Relaxed structures from a DFT study of HCO adsorbed on Ru/Si-terminated CsCl-type RuSi(110)

They can include metastable forms and reference structures, such as a clean host or a free molecule. Learned potentials proposed many of the starting structures, and made any amorphous part.

A slab (CHORu32Si32), relaxed in rev-vdW-DF2 with the first 32 atoms held:
67
Lattice="10.1525 0 0 -3.3842 9.5719 0 0 0 22.5" pbc="T T F"
Ru 0.846 1.196 6
Si 3.384 1.196 6
Ru 5.922 1.196 6
Si 8.46 1.196 6
Si 0 3.59 6
Ru 2.538 3.59 6
Si 5.076 3.59 6
Ru 7.614 3.59 6
Ru -0.846 5.982 6
Si 1.692 5.982 6
Ru 4.23 5.982 6
Si 6.768 5.982 6
Si -1.692 8.375 6
Ru 0.846 8.375 6
Si 3.384 8.375 6
Ru 5.922 8.375 6
Si 0 0 8.072
Ru 2.538 0 8.072
Si 5.076 0 8.072
Ru 7.614 0 8.072
Ru -0.846 2.393 8.072
Si 1.692 2.393 8.072
Ru 4.23 2.393 8.072
Si 6.768 2.393 8.072
Si -1.692 4.786 8.072
Ru 0.846 4.786 8.072
Si 3.384 4.786 8.072
Ru 5.922 4.786 8.072
Ru -2.538 7.179 8.072
Si 0 7.179 8.072
Ru 2.538 7.179 8.072
Si 5.076 7.179 8.072
Ru 0.847 1.207 10.086
Ru 5.921 1.202 10.09
Ru 2.514 3.612 10.113
Ru 7.624 3.594 10.086
Ru -0.816 5.968 10.113
Ru 4.207 6.011 10.125
Ru 0.881 8.363 10.125
Si 3.405 8.405 10.143
Ru 5.928 8.376 10.09
Si 3.382 1.198 10.181
Si 8.455 1.188 10.174
Si -0.017 3.566 10.194
Si 5.082 3.579 10.182
Si 1.685 5.972 10.214
Si 6.771 5.981 10.181
Si -1.704 8.378 10.182
Ru 2.516 0.021 12.12
Ru 9.275 2.349 12.125
Ru 4.226 2.372 12.126
Ru 5.949 4.772 12.12
Ru 7.597 7.167 12.126
Ru 4.207 9.538 12.116
Si 3.459 4.748 12.184
Ru 0.849 4.787 12.211
Si -0.06 7.237 12.184
Si 1.674 2.392 12.267
Si 6.745 2.373 12.285
Si -1.687 4.769 12.267
Ru 2.486 7.107 12.283
Si 5.065 7.163 12.304
Si 6.757 9.544 12.286
Si 1.681 9.556 12.304
C 2.02 6.45 14.128
O 1.303 5.435 14.297
H 2.375 6.955 15.055

A slab (CHORu32Si32), relaxed in rev-vdW-DF2 with the first 32 atoms held:
67
Lattice="10.1525 0 0 -3.3842 9.5719 0 0 0 22.5" pbc="T T F"
Ru 0.846 1.196 6
Si 3.384 1.196 6
Ru 5.922 1.196 6
Si 8.46 1.196 6
Si 0 3.59 6
Ru 2.538 3.59 6
Si 5.076 3.59 6
Ru 7.614 3.59 6
Ru -0.846 5.982 6
Si 1.692 5.982 6
Ru 4.23 5.982 6
Si 6.768 5.982 6
Si -1.692 8.375 6
Ru 0.846 8.375 6
Si 3.384 8.375 6
Ru 5.922 8.375 6
Si 0 0 8.072
Ru 2.538 0 8.072
Si 5.076 0 8.072
Ru 7.614 0 8.072
Ru -0.846 2.393 8.072
Si 1.692 2.393 8.072
Ru 4.23 2.393 8.072
Si 6.768 2.393 8.072
Si -1.692 4.786 8.072
Ru 0.846 4.786 8.072
Si 3.384 4.786 8.072
Ru 5.922 4.786 8.072
Ru -2.538 7.179 8.072
Si 0 7.179 8.072
Ru 2.538 7.179 8.072
Si 5.076 7.179 8.072
Ru 0.838 1.187 10.095
Ru 5.95 1.153 10.095
Ru 2.54 3.583 10.086
Ru 7.616 3.607 10.055
Ru -0.838 5.987 10.084
Ru 4.229 5.975 10.095
Ru 0.833 8.376 10.099
Ru 5.879 8.394 10.116
Si 3.383 1.198 10.181
Si 8.45 1.224 10.204
Si -0.001 3.599 10.171
Si 5.101 3.578 10.194
Si 1.691 5.984 10.18
Si 6.769 5.978 10.175
Si 3.372 8.345 10.159
Si -1.691 8.376 10.183
Ru 2.524 0.012 12.136
Ru -0.862 2.441 12.112
Ru 4.266 2.385 12.12
Ru 0.861 4.79 12.119
Ru 5.931 4.791 12.142
Ru -2.531 7.164 12.112
Ru 2.535 7.198 12.121
Si 5.066 0.018 12.213
Si -3.369 9.558 12.245
Ru 7.653 0.03 12.284
Si 1.7 2.398 12.274
Si 3.39 4.78 12.257
Si 8.449 4.775 12.284
Si -0.01 7.168 12.266
Si 5.085 7.194 12.281
Si 6.752 2.464 12.655
C 7.329 0.624 14.143
O 6.937 1.833 14.402
H 7.487 0.013 15.053

A slab (CHORu32Si32), relaxed in rev-vdW-DF2 with the first 32 atoms held:
67
Lattice="10.1525 0 0 -3.3842 9.5719 0 0 0 22.5" pbc="T T F"
Ru 0.846 1.196 6
Si 3.384 1.196 6
Ru 5.922 1.196 6
Si 8.46 1.196 6
Si 0 3.59 6
Ru 2.538 3.59 6
Si 5.076 3.59 6
Ru 7.614 3.59 6
Ru -0.846 5.982 6
Si 1.692 5.982 6
Ru 4.23 5.982 6
Si 6.768 5.982 6
Si -1.692 8.375 6
Ru 0.846 8.375 6
Si 3.384 8.375 6
Ru 5.922 8.375 6
Si 0 0 8.072
Ru 2.538 0 8.072
Si 5.076 0 8.072
Ru 7.614 0 8.072
Ru -0.846 2.393 8.072
Si 1.692 2.393 8.072
Ru 4.23 2.393 8.072
Si 6.768 2.393 8.072
Si -1.692 4.786 8.072
Ru 0.846 4.786 8.072
Si 3.384 4.786 8.072
Ru 5.922 4.786 8.072
Ru -2.538 7.179 8.072
Si 0 7.179 8.072
Ru 2.538 7.179 8.072
Si 5.076 7.179 8.072
Ru 0.896 1.186 10.095
Ru 5.929 1.202 10.095
Ru 2.533 3.602 10.098
Ru 7.621 3.592 10.086
Ru -0.84 5.994 10.095
Ru 4.229 5.974 10.085
Ru 0.814 8.411 10.115
Ru 5.906 8.369 10.055
Si 3.409 1.218 10.159
Si 8.479 1.178 10.194
Si -0.003 3.591 10.181
Si 5.075 3.591 10.18
Si 1.692 5.982 10.183
Si 6.759 5.981 10.172
Si -1.721 8.377 10.204
Si 3.388 8.377 10.175
Ru -0.829 2.364 12.119
Ru 4.211 2.392 12.12
Ru 0.829 4.796 12.136
Ru 5.923 4.772 12.12
Ru 2.554 7.178 12.113
Ru 7.563 7.18 12.113
Ru 4.228 9.562 12.141
Si 1.672 2.398 12.211
Si 0.018 7.17 12.244
Si 6.776 2.389 12.257
Si 3.391 4.8 12.266
Si 8.458 4.778 12.274
Si 5.081 7.192 12.284
Ru -0.86 9.527 12.283
Si 1.681 9.561 12.28
Si 6.694 9.563 12.652
C 1.853 0.076 14.138
O 0.582 0.039 14.399
H 2.48 0.146 15.047

A slab (CHORu32Si32), relaxed in rev-vdW-DF2 with the first 32 atoms held:
67
Lattice="10.1525 0 0 -3.3842 9.5719 0 0 0 22.5" pbc="T T F"
Ru 0.846 1.196 6
Si 3.384 1.196 6
Ru 5.922 1.196 6
Si 8.46 1.196 6
Si 0 3.59 6
Ru 2.538 3.59 6
Si 5.076 3.59 6
Ru 7.614 3.59 6
Ru -0.846 5.982 6
Si 1.692 5.982 6
Ru 4.23 5.982 6
Si 6.768 5.982 6
Si -1.692 8.375 6
Ru 0.846 8.375 6
Si 3.384 8.375 6
Ru 5.922 8.375 6
Si 0 0 8.072
Ru 2.538 0 8.072
Si 5.076 0 8.072
Ru 7.614 0 8.072
Ru -0.846 2.393 8.072
Si 1.692 2.393 8.072
Ru 4.23 2.393 8.072
Si 6.768 2.393 8.072
Si -1.692 4.786 8.072
Ru 0.846 4.786 8.072
Si 3.384 4.786 8.072
Ru 5.922 4.786 8.072
Ru -2.538 7.179 8.072
Si 0 7.179 8.072
Ru 2.538 7.179 8.072
Si 5.076 7.179 8.072
Ru 0.864 1.228 10.088
Ru 5.944 1.201 10.069
Ru 2.555 3.628 10.094
Ru 7.63 3.601 10.077
Ru -0.845 6.002 10.085
Ru 4.253 6.024 10.137
Ru 0.849 8.384 10.081
Ru 5.953 8.404 10.068
Si 3.369 1.178 10.158
Si 8.472 1.193 10.165
Si -0.005 3.581 10.167
Si 5.079 3.59 10.201
Si 1.695 5.995 10.224
Si 6.771 5.962 10.2
Si -1.705 8.371 10.169
Si 3.377 8.371 10.181
Ru 4.212 2.297 12.087
Ru 9.294 2.377 12.123
Ru 0.774 4.746 12.121
Ru 7.59 7.182 12.133
Ru 2.467 7.263 12.15
Ru -0.886 9.538 12.115
Ru 4.25 9.567 12.09
Si 6.753 2.369 12.237
Ru 5.898 4.719 12.174
Si 0.006 7.171 12.241
Si 10.141 0.008 12.303
Si 1.657 2.335 12.315
Si 8.37 4.76 12.277
Si 5.133 7.21 12.314
Si 1.667 9.548 12.262
Si 3.175 4.516 12.396
C 4.383 5.272 13.608
O 4.143 6.72 13.665
H 4.546 4.871 14.616

A slab (CHORu32Si32), relaxed in rev-vdW-DF2 with the first 32 atoms held:
67
Lattice="10.1525 0 0 -3.3842 9.5719 0 0 0 22.5" pbc="T T F"
Ru 0.846 1.196 6
Si 3.384 1.196 6
Ru 5.922 1.196 6
Si 8.46 1.196 6
Si 0 3.59 6
Ru 2.538 3.59 6
Si 5.076 3.59 6
Ru 7.614 3.59 6
Ru -0.846 5.982 6
Si 1.692 5.982 6
Ru 4.23 5.982 6
Si 6.768 5.982 6
Si -1.692 8.375 6
Ru 0.846 8.375 6
Si 3.384 8.375 6
Ru 5.922 8.375 6
Si 0 0 8.072
Ru 2.538 0 8.072
Si 5.076 0 8.072
Ru 7.614 0 8.072
Ru -0.846 2.393 8.072
Si 1.692 2.393 8.072
Ru 4.23 2.393 8.072
Si 6.768 2.393 8.072
Si -1.692 4.786 8.072
Ru 0.846 4.786 8.072
Si 3.384 4.786 8.072
Ru 5.922 4.786 8.072
Ru -2.538 7.179 8.072
Si 0 7.179 8.072
Ru 2.538 7.179 8.072
Si 5.076 7.179 8.072
Ru 0.841 1.196 10.09
Si 3.364 1.167 10.142
Ru 5.888 1.209 10.125
Ru 2.562 3.561 10.125
Ru 7.585 3.604 10.113
Ru -0.856 5.978 10.086
Ru 4.254 5.96 10.113
Ru 0.848 8.37 10.089
Ru 5.921 8.365 10.086
Si 8.473 1.194 10.182
Si -0.003 3.591 10.181
Si 5.084 3.6 10.214
Si 1.686 5.993 10.182
Si 6.785 6.006 10.194
Si -1.686 8.384 10.174
Si 3.387 8.374 10.181
Ru 2.562 0.035 12.116
Ru -0.828 2.405 12.126
Ru 0.819 4.8 12.12
Ru -2.507 7.223 12.125
Ru 2.543 7.2 12.126
Ru 4.253 9.551 12.12
Si 6.829 2.335 12.184
Si 3.31 4.824 12.184
Ru 5.921 4.784 12.211
Si 0.011 0.029 12.285
Si 5.088 0.016 12.304
Si 1.703 2.41 12.305
Ru 4.281 2.464 12.283
Si -1.697 4.803 12.267
Si 0.023 7.199 12.285
Si 5.094 7.18 12.267
C 4.749 3.12 14.128
O 5.466 4.135 14.298
H 4.393 2.614 15.053
